Relaxed structures: R-3m Bi2Te3(0001) on C2/c NdNbO4(010)

5 cells of Bi2Te3(0001) on 3 of NdNbO4(010), with [10-10] along [102]; the film is strained by +3.9% and −2.9% in the plane and −0.3% along its normal. The learned potential PET-MAD placed the film on the substrate, for up to three pairs of terminations. DFT then relaxed up to 6 Å on each side of the interface, with the rest of the substrate held and the rest of the film rigid, and the same atoms of each slab alone.

The interface (30 Bi, 24 Nb, 24 Nd, 96 O and 45 Te atoms), relaxed in r2SCAN+rVV10:
219
Lattice="5.5632 5.4473 0 -9.9071 5.4473 0 0 0 67.2" pbc="T T F"
O -5.082 4.4 7.248
O 0.075 4.4 7.248
O -6.996 6.513 7.247
O -1.84 6.513 7.247
O 3.317 6.513 7.247
O -4.675 9.848 7.248
Nd -3.667 2.729 8.123
Nd 1.49 2.729 8.123
Nd -3.26 8.176 8.123
Nb -6.042 5.454 8.382
Nb -0.885 5.454 8.382
Nb 4.272 5.454 8.382
O -0.051 1.259 9.185
O -7.274 4.194 9.184
O -2.117 4.194 9.184
O 3.04 4.194 9.184
O -4.801 6.707 9.185
O 0.356 6.706 9.185
O -4.625 4.132 9.979
O 0.532 4.132 9.979
O -7.451 6.767 9.979
O -2.295 6.767 9.979
O 2.862 6.767 9.979
O -4.218 9.579 9.979
Nb -8.618 5.45 10.754
Nb -3.461 5.45 10.754
Nb 1.696 5.45 10.754
Nd -1.085 2.727 11.087
Nd -5.835 8.175 11.087
Nd -0.678 8.175 11.087
O 0.121 0.816 11.937
O -7.455 4.633 11.939
O -2.298 4.633 11.939
O 2.859 4.633 11.939
O -4.629 6.263 11.937
O 0.528 6.263 11.937
O -2.479 1.895 13.001
O -4.849 3.552 13.001
O 0.307 3.552 13.001
O -7.229 7.342 13.001
O -2.073 7.342 13.001
O -4.443 9 13.001
Nd -6.04 5.447 13.881
Nd -0.883 5.447 13.881
Nd 4.274 5.447 13.881
Nb -3.664 2.724 14.157
Nb 1.492 2.724 14.157
Nb -3.258 8.171 14.157
O 0.352 1.416 14.974
O -2.524 4.031 14.974
O 2.633 4.031 14.974
O -4.398 6.863 14.974
O 0.758 6.863 14.974
O -2.117 9.479 14.974
O -2.226 1.416 15.707
O -5.102 4.031 15.707
O 0.055 4.031 15.707
O -6.977 6.863 15.707
O -1.82 6.863 15.707
O -4.696 9.479 15.707
Nb -1.086 2.724 16.523
Nb -5.836 8.171 16.523
Nb -0.68 8.171 16.523
Nd -8.618 5.447 16.8
Nd -3.461 5.447 16.8
Nd 1.696 5.447 16.8
O 0.099 1.895 17.68
O -2.271 3.552 17.68
O 2.886 3.552 17.68
O -4.651 7.342 17.68
O 0.506 7.342 17.68
O -1.865 9 17.68
O -4.854 4.619 18.644
O 0.302 4.619 18.644
O -7.225 6.276 18.644
O -2.068 6.276 18.644
O 3.089 6.276 18.644
O -4.448 10.066 18.644
Nd -3.664 2.724 19.524
Nd 1.492 2.724 19.524
Nd -3.258 8.171 19.524
Nb -6.04 5.447 19.8
Nb -0.883 5.447 19.8
Nb 4.274 5.447 19.8
O -0.149 1.308 20.617
O -7.18 4.14 20.617
O -2.023 4.14 20.617
O 3.134 4.14 20.617
O -4.899 6.755 20.617
O 0.258 6.755 20.617
O -4.602 4.14 21.35
O 0.555 4.14 21.35
O -7.477 6.755 21.35
O -2.321 6.755 21.35
O 2.836 6.755 21.35
O -4.195 9.587 21.35
Nb -8.618 5.447 22.167
Nb -3.461 5.447 22.167
Nb 1.696 5.447 22.167
Nd -1.086 2.724 22.443
Nd -5.836 8.171 22.443
Nd -0.68 8.171 22.443
O 0.104 0.829 23.323
O -7.433 4.619 23.323
O -2.276 4.619 23.323
O 2.881 4.619 23.323
O -4.646 6.276 23.323
O 0.511 6.276 23.323
O -2.484 1.889 24.294
O -4.845 3.558 24.294
O 0.305 3.556 24.319
O -7.232 7.341 24.306
O -2.072 7.337 24.319
O -4.441 9 24.307
Nd -6.039 5.445 25.171
Nd -0.884 5.446 25.183
Nd 4.272 5.448 25.171
Nb -3.665 2.723 25.452
Nb 1.497 2.722 25.468
Nb -3.263 8.169 25.468
O 0.313 1.415 26.241
O -2.482 4.023 26.242
O 2.668 4.036 26.246
O -4.436 6.856 26.249
O 0.715 6.87 26.239
O -2.079 9.477 26.241
O -2.329 1.425 27.008
O -5.002 4.021 27.009
O -7.09 6.893 27.038
O -4.584 9.445 27.039
O 0.149 4.02 27.074
O -1.917 6.87 27.073
Nb -1.099 2.713 27.812
Nb -5.837 8.168 27.821
Nb -0.669 8.178 27.81
Nd -8.619 5.445 28.058
Nd -3.478 5.424 28.068
Nd 1.709 5.467 28.065
O -0.141 1.64 28.932
O -2.117 3.713 28.942
O 3.123 3.803 28.94
O -4.896 7.085 28.945
O 0.35 7.178 28.937
O -1.63 9.246 28.932
Te 1.995 2.1 31.425
Te -5.032 4.373 31.415
Te -0.86 5.435 31.409
Te 3.287 6.481 31.39
Te -3.706 8.77 31.426
Bi -0.431 2.904 33.076
Bi 3.784 3.982 33.081
Bi -7.494 5.087 33.132
Bi -3.286 6.158 33.145
Bi 0.924 7.256 33.071
Te 0.005 0.392 35.123
Te -2.829 3.683 35.122
Te 1.339 4.733 35.12
Te -5.668 6.945 35.159
Te -1.477 8.01 35.185
Bi 1.782 2.242 37.172
Bi -5.275 4.421 37.172
Bi -1.068 5.51 37.172
Bi 3.138 6.6 37.172
Bi -3.918 8.779 37.172
Te -0.618 2.978 38.879
Te 3.588 4.068 38.879
Te -7.675 5.157 38.879
Te -3.469 6.247 38.879
Te 0.738 7.336 38.879
Te 0.027 0.399 41.898
Te -2.824 3.668 41.898
Te 1.383 4.757 41.898
Te -5.674 6.936 41.898
Te -1.467 8.025 41.898
Bi 1.839 2.23 43.604
Bi -5.218 4.409 43.604
Bi -1.011 5.498 43.604
Bi 3.196 6.588 43.604
Bi -3.861 8.767 43.604
Te -0.541 2.959 45.634
Te 3.666 4.048 45.634
Te -7.598 5.138 45.634
Te -3.391 6.227 45.634
Te 0.815 7.317 45.634
Bi -0.072 0.426 47.664
Bi -2.923 3.695 47.664
Bi 1.284 4.784 47.664
Bi -5.773 6.963 47.664
Bi -1.566 8.053 47.664
Te 1.734 2.252 49.371
Te -5.323 4.431 49.371
Te -1.116 5.52 49.371
Te 3.091 6.61 49.371
Te -3.966 8.789 49.371
Te -0.471 2.941 52.391
Te 3.735 4.031 52.391
Te -7.528 5.12 52.391
Te -3.322 6.21 52.391
Te 0.885 7.299 52.391
Bi -0.015 0.414 54.096
Bi -2.865 3.683 54.096
Bi 1.341 4.772 54.096
Bi -5.716 6.951 54.096
Bi -1.509 8.04 54.096
Te 1.758 2.251 56.119
Te -5.299 4.43 56.119
Te -1.093 5.519 56.119
Te 3.114 6.609 56.119
Te -3.943 8.788 56.119
Bi -0.664 3 58.18
Bi 3.542 4.089 58.18
Bi -7.721 5.179 58.18
Bi -3.515 6.268 58.18
Bi 0.692 7.358 58.18
Te -0.233 0.476 59.876
Te -3.083 3.744 59.876
Te 1.123 4.834 59.876
Te -5.934 7.013 59.876
Te -1.727 8.102 59.876

The strained slab of R-3m Bi2Te3(0001) alone (30 Bi and 45 Te atoms), relaxed in r2SCAN+rVV10:
75
Lattice="5.5632 5.4473 0 -9.9071 5.4473 0 0 0 43.2" pbc="T T F"
Te 1.966 2.151 7.367
Te -5.091 4.33 7.367
Te -0.885 5.419 7.368
Te 3.322 6.509 7.368
Te -3.735 8.688 7.367
Bi -0.439 2.901 9.06
Bi 3.768 3.99 9.06
Bi -7.496 5.08 9.06
Bi -3.289 6.169 9.06
Bi 0.918 7.259 9.06
Te -0.012 0.375 11.099
Te -2.862 3.644 11.099
Te 1.345 4.734 11.099
Te -5.713 6.912 11.099
Te -1.506 8.002 11.098
Bi 1.757 2.221 13.133
Bi -5.3 4.4 13.133
Bi -1.093 5.49 13.133
Bi 3.114 6.579 13.133
Bi -3.943 8.758 13.133
Te -0.643 2.958 14.84
Te 3.564 4.047 14.84
Te -7.7 5.137 14.84
Te -3.493 6.226 14.84
Te 0.714 7.315 14.84
Te 0.002 0.379 17.86
Te -2.848 3.647 17.86
Te 1.358 4.737 17.86
Te -5.699 6.915 17.86
Te -1.492 8.005 17.86
Bi 1.814 2.209 19.565
Bi -5.242 4.388 19.565
Bi -1.036 5.478 19.565
Bi 3.171 6.567 19.565
Bi -3.886 8.746 19.565
Te -0.566 2.938 21.595
Te 3.641 4.028 21.595
Te -7.623 5.117 21.595
Te -3.416 6.207 21.595
Te 0.791 7.296 21.595
Bi -0.097 0.406 23.626
Bi -2.947 3.674 23.626
Bi 1.259 4.764 23.626
Bi -5.798 6.942 23.626
Bi -1.591 8.032 23.626
Te 1.709 2.231 25.333
Te -5.348 4.41 25.333
Te -1.141 5.5 25.333
Te 3.066 6.589 25.333
Te -3.991 8.768 25.333
Te -0.496 2.921 28.353
Te 3.711 4.01 28.353
Te -7.553 5.1 28.353
Te -3.346 6.189 28.353
Te 0.86 7.279 28.353
Bi -0.04 0.394 30.058
Bi -2.89 3.662 30.058
Bi 1.317 4.752 30.058
Bi -5.74 6.93 30.058
Bi -1.534 8.02 30.058
Te 1.733 2.231 32.081
Te -5.324 4.41 32.081
Te -1.117 5.499 32.081
Te 3.089 6.588 32.081
Te -3.967 8.767 32.081
Bi -0.689 2.979 34.141
Bi 3.518 4.069 34.141
Bi -7.746 5.158 34.141
Bi -3.539 6.248 34.141
Bi 0.667 7.337 34.141
Te -0.258 0.455 35.837
Te -3.108 3.724 35.837
Te 1.099 4.813 35.837
Te -5.958 6.992 35.837
Te -1.752 8.082 35.837
